Relaxed structures: P3121 Se(10-10) on P212121 As2O5(110)

4 cells of Se(10-10) on 1 of As2O5(110), with [1-210] along [001]; the film is strained by +0.4% and −4.0% in the plane and +2.7% along its normal. The learned potential PET-MAD placed the film on the substrate, for up to three pairs of terminations. DFT then relaxed up to 6 Å on each side of the interface, with the rest of the substrate held and the rest of the film rigid, and the same atoms of each slab alone.

The interface (As40O100Se72), relaxed in r2SCAN+rVV10:
212
Lattice="8.6553 0 0 0 9.6615 0 0 0 57.6" pbc="T T F"
As 5.027 3.077 6.994
O 1.196 4.072 7.149
O 4.504 1.377 7.203
O 7.207 9.406 7.292
O 2.134 1.734 8.135
O 6.436 3.095 8.144
O 3.886 3.859 8.108
As 2.171 3.48 8.27
As 3.484 0.615 8.434
O 8.64 6.269 8.415
O 4.54 8.834 8.352
As 6.296 8.984 8.542
O 1.417 6.356 8.571
O 2.105 9.096 8.552
O 6.478 7.388 9.163
As 1.75 7.778 9.568
O 6.401 0.535 9.808
As 6.751 3.48 9.766
O 8.39 3.088 9.932
O 2.134 3.974 9.923
O 3.821 1.266 9.974
O 6.548 5.15 10.022
As 7.805 6.527 10.048
O 0.22 8.078 10.188
O 2.932 7.307 10.662
O 5.683 2.778 10.864
O 0.345 5.558 11.001
As 5.22 0.954 11.093
As 0.849 3.838 11.209
O 1.446 2.078 11.409
O 4.782 8.909 11.355
O 7.186 7.247 11.578
O 2.224 9.386 12.063
O 6.615 0.807 12.25
As 3.501 8.086 12.299
O 4.162 1.667 12.423
O 2.156 4.392 12.398
O 4.537 6.582 12.392
As 2.481 1.356 12.515
O 8.301 3.447 12.508
As 6.199 6.658 12.779
O 6.438 5.05 13.211
O 2.111 7.181 13.163
As 1.872 5.573 13.595
As 6.784 1.234 13.864
O 6.478 7.888 13.93
O 3.959 8.81 13.853
O 8.449 0.879 14.01
O 0.206 5.641 13.973
O 2.217 1.84 14.097
As 7.803 4.154 14.084
O 6.505 2.867 14.279
O 2.88 5.011 14.827
O 5.776 0.5 15.002
O 0.368 3.299 15.096
As 5.18 8.419 15.119
As 0.852 1.588 15.322
O 4.696 6.708 15.345
O 1.448 9.507 15.439
O 7.207 4.996 15.614
O 2.177 7.14 16.162
O 6.545 8.167 16.344
As 3.476 5.853 16.357
O 4.122 9.128 16.431
O 2.151 2.118 16.511
O 4.534 4.366 16.468
O 8.287 1.197 16.588
As 2.456 8.773 16.577
As 6.199 4.434 16.846
O 2.111 4.957 17.23
O 6.438 2.826 17.278
As 1.872 3.349 17.662
O 3.959 6.586 17.92
As 6.784 8.671 17.931
O 0.206 3.418 18.04
O 6.478 5.665 17.997
O 8.449 8.316 18.077
As 7.803 1.93 18.151
O 2.217 9.277 18.164
O 6.505 0.643 18.346
O 2.88 2.787 18.894
O 5.776 7.938 19.069
O 0.368 1.075 19.163
As 5.18 6.195 19.186
O 4.696 4.484 19.412
As 0.852 9.026 19.389
O 1.448 7.283 19.505
O 7.207 2.773 19.68
O 2.177 4.916 20.229
As 3.476 3.629 20.424
O 6.545 5.943 20.411
O 4.534 2.142 20.535
O 4.122 6.904 20.497
As 2.456 6.55 20.644
O 2.151 9.556 20.577
O 8.287 8.635 20.655
As 6.199 2.21 20.913
O 6.438 0.602 21.345
O 2.111 2.734 21.297
As 1.833 1.134 21.676
O 3.944 4.306 22.02
As 6.828 6.444 21.979
O 0.208 1.208 22.14
O 6.465 3.388 22.11
O 8.504 6.12 22.057
O 2.279 7.014 22.245
As 7.782 9.362 22.243
O 6.527 8.059 22.414
O 2.981 0.58 22.813
O 5.756 5.743 23.064
O 0.44 8.551 23.147
As 5.197 4.014 23.305
As 0.879 6.839 23.409
O 1.384 5.048 23.634
O 4.72 2.304 23.714
O 7.149 0.51 23.765
As 3.393 1.324 24.344
O 2.241 2.715 24.443
O 6.521 3.874 24.527
O 8.122 6.5 24.479
O 4.081 4.785 24.564
O 2.051 7.312 24.705
As 2.447 4.391 24.761
O 4.551 0.156 24.966
As 6.323 0.278 25.236
O 2.053 0.498 25.196
O 6.343 8.262 25.74
As 1.857 8.579 25.901
As 7.719 7.178 25.999
O 0.115 8.68 26.041
As 6.478 4.255 26.209
O 6.689 1.359 26.366
O 2.098 4.72 26.365
O 6.434 5.999 26.387
O 8.171 3.903 26.48
O 5.312 3.664 27.149
O 0.189 6.483 27.16
O 2.783 8.327 27.189
As 0.642 4.782 27.545
O 2.808 2.022 27.818
Se 3.951 1.159 28.608
Se 4.108 6.054 28.834
Se 0.267 1.744 29.262
Se 7.162 0.167 29.392
Se 7.301 4.987 30.026
Se 3.174 4.348 30.183
Se 2.768 9.294 30.224
Se 0.337 6.709 30.299
Se 4.502 7.754 30.416
Se 4.755 2.708 30.45
Se 8.525 3.201 31.043
Se 7.915 8.524 31.223
Se 2.494 1.289 33.263
Se 6.71 1.264 33.309
Se 2.561 6.109 33.306
Se 6.714 6.095 33.31
Se 5.293 4.446 34.207
Se 1.06 4.496 34.158
Se 1.043 9.306 34.162
Se 5.286 9.275 34.206
Se 2.508 2.85 35.06
Se 6.836 2.85 35.06
Se 2.508 7.681 35.06
Se 6.836 7.681 35.06
Se 0.343 1.246 37.143
Se 4.671 1.246 37.143
Se 0.343 6.077 37.143
Se 4.671 6.077 37.143
Se 3.166 4.467 38.026
Se 7.494 4.467 38.026
Se 3.166 9.298 38.026
Se 7.494 9.298 38.026
Se 0.344 2.85 38.895
Se 4.672 2.85 38.895
Se 0.344 7.681 38.895
Se 4.672 7.681 38.895
Se 2.507 1.246 40.978
Se 6.835 1.246 40.978
Se 2.507 6.077 40.978
Se 6.835 6.077 40.978
Se 1.002 4.467 41.861
Se 5.33 4.467 41.861
Se 1.002 9.298 41.861
Se 5.33 9.298 41.861
Se 2.508 2.85 42.729
Se 6.836 2.85 42.729
Se 2.508 7.681 42.729
Se 6.836 7.681 42.729
Se 0.343 1.246 44.812
Se 4.671 1.246 44.812
Se 0.343 6.077 44.812
Se 4.671 6.077 44.812
Se 3.166 4.467 45.695
Se 7.494 4.467 45.695
Se 3.166 9.298 45.695
Se 7.494 9.298 45.695
Se 0.31 2.838 46.56
Se 4.638 2.838 46.56
Se 0.31 7.668 46.56
Se 4.638 7.668 46.56
Se 2.453 1.113 48.807
Se 6.78 1.113 48.807
Se 2.453 5.944 48.807
Se 6.78 5.944 48.807
Se 0.992 4.34 49.739
Se 5.319 4.34 49.739
Se 0.992 9.171 49.739
Se 5.319 9.171 49.739
Se 2.446 2.698 50.557
Se 6.774 2.698 50.557
Se 2.446 7.528 50.557
Se 6.774 7.528 50.557

The strained slab of P3121 Se(10-10) alone (Se72), relaxed in r2SCAN+rVV10:
72
Lattice="8.6553 0 0 0 9.6615 0 0 0 34.56" pbc="T T F"
Se 0.283 1.421 6.678
Se 4.61 1.42 6.677
Se 0.282 6.252 6.678
Se 4.61 6.251 6.677
Se 3.149 4.614 7.532
Se 7.477 4.615 7.53
Se 3.149 9.445 7.532
Se 7.478 9.446 7.53
Se 0.3 2.99 8.433
Se 4.628 2.99 8.432
Se 0.301 7.822 8.432
Se 4.628 7.82 8.432
Se 2.477 1.28 10.64
Se 6.805 1.28 10.64
Se 2.477 6.111 10.639
Se 6.805 6.111 10.64
Se 0.992 4.486 11.521
Se 5.32 4.486 11.521
Se 0.992 9.316 11.52
Se 5.32 9.317 11.521
Se 2.491 2.865 12.405
Se 6.819 2.865 12.405
Se 2.491 7.696 12.405
Se 6.819 7.696 12.405
Se 0.326 1.261 14.488
Se 4.653 1.261 14.488
Se 0.326 6.092 14.488
Se 4.653 6.092 14.488
Se 3.149 4.482 15.371
Se 7.476 4.482 15.371
Se 3.149 9.313 15.371
Se 7.476 9.313 15.371
Se 0.327 2.865 16.24
Se 4.655 2.865 16.24
Se 0.327 7.696 16.24
Se 4.655 7.696 16.24
Se 2.49 1.261 18.323
Se 6.817 1.261 18.323
Se 2.49 6.092 18.323
Se 6.817 6.092 18.323
Se 0.985 4.482 19.206
Se 5.312 4.482 19.206
Se 0.985 9.313 19.206
Se 5.312 9.313 19.206
Se 2.491 2.865 20.074
Se 6.819 2.865 20.074
Se 2.491 7.696 20.074
Se 6.819 7.696 20.074
Se 0.326 1.261 22.157
Se 4.653 1.261 22.157
Se 0.326 6.092 22.157
Se 4.653 6.092 22.157
Se 3.149 4.482 23.04
Se 7.476 4.482 23.04
Se 3.149 9.313 23.04
Se 7.476 9.313 23.04
Se 0.293 2.853 23.905
Se 4.62 2.853 23.905
Se 0.293 7.683 23.905
Se 4.62 7.683 23.905
Se 2.435 1.128 26.152
Se 6.763 1.128 26.152
Se 2.435 5.959 26.152
Se 6.763 5.959 26.152
Se 0.975 4.355 27.084
Se 5.302 4.355 27.084
Se 0.975 9.186 27.084
Se 5.302 9.186 27.084
Se 2.429 2.712 27.902
Se 6.757 2.712 27.902
Se 2.429 7.543 27.902
Se 6.757 7.543 27.902
